Relaxed structures from a DFT study of OH adsorbed on Co/Si-terminated CoSi(100) precovered with 15.4 Si per nm²

They can include metastable forms and reference structures, such as a clean host or a free molecule. Learned potentials proposed many of the starting structures, and made any amorphous part.

A slab (Co48HOSi66), relaxed in rev-vdW-DF2 with the first 48 atoms held:
116
Lattice="12.4992 0 0 -3.1248 9.3744 0 0 0 25" pbc="T T F"
Co 0 2.219 6
Co 6.25 2.219 6
Co 3.125 5.344 6
Co 9.374 5.344 6
Co 0 8.469 6
Co 6.25 8.469 6
Si 0.983 0 6.055
Si 7.232 0 6.055
Si 4.107 3.125 6.055
Si 10.357 3.125 6.055
Si 0.983 6.25 6.055
Si 7.232 6.25 6.055
Si 4.687 0.58 6.874
Si 10.937 0.58 6.874
Co 2.468 1.562 6.929
Co 8.718 1.562 6.929
Si 1.562 3.704 6.874
Si 7.812 3.704 6.874
Co -0.657 4.687 6.929
Co 5.593 4.687 6.929
Si -1.562 6.829 6.874
Si 4.687 6.829 6.874
Co 2.468 7.812 6.929
Co 8.718 7.812 6.929
Co 4.687 2.468 8.21
Co 10.937 2.468 8.21
Co 1.562 5.593 8.21
Co 7.812 5.593 8.21
Co -1.562 8.718 8.21
Co 4.687 8.718 8.21
Si 0.58 1.562 8.264
Si 6.829 1.562 8.264
Si 3.704 4.687 8.264
Si 9.954 4.687 8.264
Si 0.58 7.812 8.264
Si 6.829 7.812 8.264
Co 5.344 0 9.139
Co 11.594 0 9.139
Si 3.125 0.983 9.084
Si 9.374 0.983 9.084
Co 2.219 3.125 9.139
Co 8.469 3.125 9.139
Si 0 4.107 9.084
Si 6.25 4.107 9.084
Co -0.906 6.25 9.139
Co 5.344 6.25 9.139
Si 3.125 7.232 9.084
Si 9.374 7.232 9.084
Co 0.001 2.217 10.42
Co 6.25 2.216 10.434
Co 3.142 5.34 10.432
Co 9.364 5.324 10.443
Co -0.001 8.464 10.431
Co 6.254 8.453 10.424
Si 0.99 0.002 10.479
Si 4.116 3.137 10.48
Si 10.351 3.124 10.482
Si 7.239 6.243 10.495
Si 0.989 6.258 10.473
Si 4.113 9.371 10.482
Si 4.688 0.593 11.28
Si 10.938 0.576 11.268
Co 2.485 1.582 11.344
Si 1.568 3.707 11.278
Si 7.818 3.697 11.305
Co -0.655 4.69 11.328
Si -1.557 6.834 11.274
Si 4.702 6.814 11.296
Co 2.468 7.815 11.34
Co 8.738 7.816 11.331
Co 8.722 1.542 11.376
Co 5.613 4.698 11.367
Co 1.613 5.546 12.637
Si 6.817 1.513 12.743
Si 0.622 1.565 12.68
Co 10.959 2.417 12.655
Co 4.687 2.486 12.666
Co 7.822 5.583 12.712
Si 6.874 7.808 12.734
Co 4.731 8.632 12.654
Co -1.555 8.712 12.671
Si 9.955 4.619 12.789
Si 3.745 4.672 12.76
Si 0.581 7.785 12.775
Si -0.047 4.065 13.44
Si 9.414 7.135 13.443
Si 3.138 0.901 13.471
Si 9.385 0.867 13.529
Si 6.285 4.004 13.501
Co -0.943 6.205 13.498
Si 3.092 7.184 13.47
Co 2.169 9.36 13.49
Co 8.488 9.371 13.516
Co 8.428 3.037 13.558
Co 2.141 3.122 13.644
Co 5.369 6.214 13.7
Si 11.54 1.848 14.876
Si 2.087 5.28 14.931
Si 4.456 2.733 15.044
Si 4.721 8.339 14.988
Si 7.679 6.149 15.086
Si -1.77 9.071 15.092
Si -0.193 7.278 15.431
Si 6.007 0.984 15.503
Si 9.012 4.19 15.458
Si 4.38 5.06 15.479
Si 8.293 1.831 15.611
Si -1.158 5.101 15.6
Si 2.205 8.125 15.614
Si 0.68 3.434 15.717
Si 8.468 8.422 15.657
Si 2.363 1.799 15.801
Si 5.772 6.717 16.392
Si 10.217 0.827 16.562
O 10.33 1.151 18.188
H 11.041 0.697 18.67

A slab (Co48HOSi66), relaxed in rev-vdW-DF2 with the first 48 atoms held:
116
Lattice="12.4992 0 0 -3.1248 9.3744 0 0 0 25" pbc="T T F"
Co 0 2.219 6
Co 6.25 2.219 6
Co 3.125 5.344 6
Co 9.374 5.344 6
Co 0 8.469 6
Co 6.25 8.469 6
Si 0.983 0 6.055
Si 7.232 0 6.055
Si 4.107 3.125 6.055
Si 10.357 3.125 6.055
Si 0.983 6.25 6.055
Si 7.232 6.25 6.055
Si 4.687 0.58 6.874
Si 10.937 0.58 6.874
Co 2.468 1.562 6.929
Co 8.718 1.562 6.929
Si 1.562 3.704 6.874
Si 7.812 3.704 6.874
Co -0.657 4.687 6.929
Co 5.593 4.687 6.929
Si -1.562 6.829 6.874
Si 4.687 6.829 6.874
Co 2.468 7.812 6.929
Co 8.718 7.812 6.929
Co 4.687 2.468 8.21
Co 10.937 2.468 8.21
Co 1.562 5.593 8.21
Co 7.812 5.593 8.21
Co -1.562 8.718 8.21
Co 4.687 8.718 8.21
Si 0.58 1.562 8.264
Si 6.829 1.562 8.264
Si 3.704 4.687 8.264
Si 9.954 4.687 8.264
Si 0.58 7.812 8.264
Si 6.829 7.812 8.264
Co 5.344 0 9.139
Co 11.594 0 9.139
Si 3.125 0.983 9.084
Si 9.374 0.983 9.084
Co 2.219 3.125 9.139
Co 8.469 3.125 9.139
Si 0 4.107 9.084
Si 6.25 4.107 9.084
Co -0.906 6.25 9.139
Co 5.344 6.25 9.139
Si 3.125 7.232 9.084
Si 9.374 7.232 9.084
Co 0.01 2.212 10.422
Co 6.257 2.215 10.424
Co 3.132 5.339 10.435
Co 9.371 5.341 10.447
Co -0.011 8.447 10.44
Co 6.253 8.455 10.421
Si 7.235 -0.001 10.476
Si 4.118 3.134 10.464
Si 10.365 3.141 10.474
Si 0.984 6.245 10.487
Si 7.241 6.253 10.492
Si -2.14 9.368 10.485
Si 4.688 0.574 11.263
Si 10.934 0.575 11.273
Co 2.476 1.569 11.328
Co 8.721 1.563 11.336
Si 1.563 3.696 11.287
Si 7.819 3.71 11.297
Co 5.625 4.703 11.345
Si -1.558 6.837 11.302
Si 4.702 6.827 11.29
Co 2.47 7.799 11.347
Co -0.644 4.696 11.361
Co 8.732 7.823 11.365
Co 10.986 2.42 12.627
Co 4.716 2.462 12.604
Si 0.616 1.538 12.716
Si 3.772 4.685 12.695
Co 1.619 5.518 12.685
Co 7.807 5.585 12.71
Si 6.847 7.806 12.718
Co -1.577 8.728 12.713
Co 4.71 8.666 12.653
Si 6.831 1.523 12.754
Si 9.954 4.644 12.766
Si 0.58 7.762 12.778
Si 3.164 0.875 13.428
Si 9.333 0.92 13.452
Co 8.44 3.063 13.542
Si 6.263 3.992 13.504
Si -0.005 4.07 13.521
Si 3.1 7.177 13.49
Si 9.392 7.154 13.494
Co 2.162 9.352 13.471
Co 2.258 3.08 13.592
Co -0.938 6.217 13.561
Co 8.368 9.369 13.614
Co 5.354 6.245 13.665
Si 11.58 2.057 14.854
Si 4.295 2.787 14.915
Si 2.199 5.153 14.915
Si 4.838 8.233 15.02
Si 7.743 6.021 15.082
Si -1.672 9.118 15.151
Si -0.103 7.342 15.427
Si 5.824 1.045 15.461
Si 1.393 2.138 15.529
Si 9.109 4.136 15.513
Si 4.494 5.054 15.467
Si 8.166 1.948 15.614
Si -1.12 5.085 15.618
Si 2.32 8.126 15.622
Si 10.107 0.393 15.763
Si 8.721 8.167 15.777
Si 5.898 6.619 16.463
Si 0.818 4.204 16.614
O 1.036 4.591 18.212
H 1.784 4.173 18.67

A slab (Co48HOSi66), relaxed in rev-vdW-DF2 with the first 48 atoms held:
116
Lattice="12.4992 0 0 -3.1248 9.3744 0 0 0 25" pbc="T T F"
Co 0 2.219 6
Co 6.25 2.219 6
Co 3.125 5.344 6
Co 9.374 5.344 6
Co 0 8.469 6
Co 6.25 8.469 6
Si 0.983 0 6.055
Si 7.232 0 6.055
Si 4.107 3.125 6.055
Si 10.357 3.125 6.055
Si 0.983 6.25 6.055
Si 7.232 6.25 6.055
Si 4.687 0.58 6.874
Si 10.937 0.58 6.874
Co 2.468 1.562 6.929
Co 8.718 1.562 6.929
Si 1.562 3.704 6.874
Si 7.812 3.704 6.874
Co -0.657 4.687 6.929
Co 5.593 4.687 6.929
Si -1.562 6.829 6.874
Si 4.687 6.829 6.874
Co 2.468 7.812 6.929
Co 8.718 7.812 6.929
Co 4.687 2.468 8.21
Co 10.937 2.468 8.21
Co 1.562 5.593 8.21
Co 7.812 5.593 8.21
Co -1.562 8.718 8.21
Co 4.687 8.718 8.21
Si 0.58 1.562 8.264
Si 6.829 1.562 8.264
Si 3.704 4.687 8.264
Si 9.954 4.687 8.264
Si 0.58 7.812 8.264
Si 6.829 7.812 8.264
Co 5.344 0 9.139
Co 11.594 0 9.139
Si 3.125 0.983 9.084
Si 9.374 0.983 9.084
Co 2.219 3.125 9.139
Co 8.469 3.125 9.139
Si 0 4.107 9.084
Si 6.25 4.107 9.084
Co -0.906 6.25 9.139
Co 5.344 6.25 9.139
Si 3.125 7.232 9.084
Si 9.374 7.232 9.084
Co 0.009 2.212 10.422
Co 6.257 2.215 10.423
Co 3.132 5.339 10.435
Co 9.371 5.341 10.447
Co -0.011 8.447 10.44
Co 6.253 8.455 10.421
Si 7.235 -0.001 10.476
Si 4.118 3.134 10.463
Si 10.365 3.142 10.474
Si 0.984 6.245 10.487
Si 7.241 6.253 10.493
Si -2.14 9.368 10.486
Si 4.688 0.574 11.263
Si 10.934 0.575 11.273
Co 2.476 1.569 11.328
Co 8.721 1.563 11.336
Si 1.564 3.695 11.287
Si 7.819 3.71 11.297
Co 5.626 4.703 11.344
Si -1.558 6.837 11.302
Si 4.702 6.827 11.29
Co 2.469 7.799 11.346
Co -0.644 4.697 11.361
Co 8.733 7.823 11.366
Co 10.985 2.42 12.627
Co 4.717 2.462 12.603
Si 0.615 1.537 12.715
Si 3.772 4.685 12.696
Co 1.619 5.516 12.685
Co 7.807 5.584 12.71
Si 6.847 7.806 12.718
Co -1.578 8.727 12.715
Co 4.71 8.667 12.652
Si 6.83 1.523 12.753
Si 9.954 4.643 12.767
Si 0.58 7.762 12.778
Si 3.165 0.875 13.428
Si 9.332 0.92 13.452
Co 8.439 3.063 13.542
Si 6.262 3.993 13.503
Si -0.003 4.067 13.52
Si 3.099 7.177 13.488
Si 9.393 7.153 13.494
Co 2.162 9.352 13.472
Co 2.258 3.078 13.595
Co -0.937 6.215 13.564
Co 8.366 9.369 13.613
Co 5.352 6.246 13.663
Si 11.574 2.055 14.852
Si 4.3 2.792 14.912
Si 2.195 5.16 14.915
Si 4.84 8.234 15.017
Si 7.741 6.023 15.082
Si -1.666 9.115 15.154
Si -0.1 7.337 15.434
Si 5.824 1.048 15.461
Si 1.38 2.135 15.526
Si 9.106 4.138 15.511
Si 4.489 5.057 15.468
Si 8.165 1.949 15.613
Si -1.117 5.083 15.621
Si 2.329 8.128 15.623
Si 10.108 0.393 15.766
Si 8.723 8.167 15.774
Si 5.895 6.619 16.463
Si 0.831 4.187 16.614
O 1.173 4.456 18.214
H 0.793 5.252 18.623

A slab (Co48HOSi66), relaxed in rev-vdW-DF2 with the first 48 atoms held:
116
Lattice="12.4992 0 0 -3.1248 9.3744 0 0 0 25" pbc="T T F"
Co 0 2.219 6
Co 6.25 2.219 6
Co 3.125 5.344 6
Co 9.374 5.344 6
Co 0 8.469 6
Co 6.25 8.469 6
Si 0.983 0 6.055
Si 7.232 0 6.055
Si 4.107 3.125 6.055
Si 10.357 3.125 6.055
Si 0.983 6.25 6.055
Si 7.232 6.25 6.055
Si 4.687 0.58 6.874
Si 10.937 0.58 6.874
Co 2.468 1.562 6.929
Co 8.718 1.562 6.929
Si 1.562 3.704 6.874
Si 7.812 3.704 6.874
Co -0.657 4.687 6.929
Co 5.593 4.687 6.929
Si -1.562 6.829 6.874
Si 4.687 6.829 6.874
Co 2.468 7.812 6.929
Co 8.718 7.812 6.929
Co 4.687 2.468 8.21
Co 10.937 2.468 8.21
Co 1.562 5.593 8.21
Co 7.812 5.593 8.21
Co -1.562 8.718 8.21
Co 4.687 8.718 8.21
Si 0.58 1.562 8.264
Si 6.829 1.562 8.264
Si 3.704 4.687 8.264
Si 9.954 4.687 8.264
Si 0.58 7.812 8.264
Si 6.829 7.812 8.264
Co 5.344 0 9.139
Co 11.594 0 9.139
Si 3.125 0.983 9.084
Si 9.374 0.983 9.084
Co 2.219 3.125 9.139
Co 8.469 3.125 9.139
Si 0 4.107 9.084
Si 6.25 4.107 9.084
Co -0.906 6.25 9.139
Co 5.344 6.25 9.139
Si 3.125 7.232 9.084
Si 9.374 7.232 9.084
Co 0.008 2.209 10.427
Co 6.248 2.211 10.435
Co 3.144 5.337 10.436
Co 9.368 5.333 10.439
Co 0 8.463 10.434
Co 6.256 8.464 10.428
Si 0.992 0.004 10.482
Si 7.233 0 10.476
Si 4.114 3.134 10.482
Si 10.362 3.131 10.464
Si 0.993 6.256 10.474
Si 7.239 6.255 10.488
Si 4.684 0.59 11.283
Si 10.956 0.576 11.27
Si 1.567 3.701 11.284
Si 7.809 3.712 11.29
Co -0.646 4.694 11.322
Si -1.56 6.839 11.28
Si 4.705 6.813 11.289
Co 2.47 7.816 11.345
Co 2.479 1.582 11.359
Co 8.712 1.575 11.358
Co 5.613 4.697 11.365
Co 8.733 7.827 11.359
Co 10.96 2.419 12.63
Co 1.621 5.536 12.643
Co 4.72 8.638 12.645
Si 0.608 1.543 12.722
Si 6.814 1.515 12.741
Co 4.697 2.482 12.67
Si 9.956 4.636 12.724
Co 7.82 5.582 12.685
Si 6.863 7.794 12.713
Co -1.571 8.71 12.674
Si 3.751 4.666 12.765
Si 0.579 7.777 12.77
Si 9.373 0.86 13.415
Si -0.044 4.08 13.445
Si 3.145 0.896 13.467
Si 6.296 4.005 13.503
Co -0.946 6.205 13.515
Si 9.406 7.146 13.491
Si 3.102 7.186 13.469
Co 2.172 9.357 13.502
Co 8.452 3.025 13.611
Co 11.544 0.019 13.675
Co 2.135 3.112 13.662
Co 5.38 6.228 13.704
Si 11.501 2.021 14.867
Si 2.138 5.29 14.931
Si 4.424 2.731 15.026
Si 4.843 8.247 15.005
Si 7.703 6.098 15.053
Si -1.646 9.072 15.056
Si 9.159 4.285 15.373
Si -0.067 7.311 15.41
Si 5.922 0.977 15.539
Si 8.196 1.785 15.509
Si 4.426 5.038 15.483
Si 2.333 8.086 15.638
Si -1.076 5.171 15.666
Si 10.097 0.287 15.793
Si 2.348 1.812 15.835
Si 0.697 3.485 15.762
Si 8.786 8.14 15.864
Si 5.849 6.617 16.461
O 8.535 3.175 16.742
H 9.076 2.98 17.534
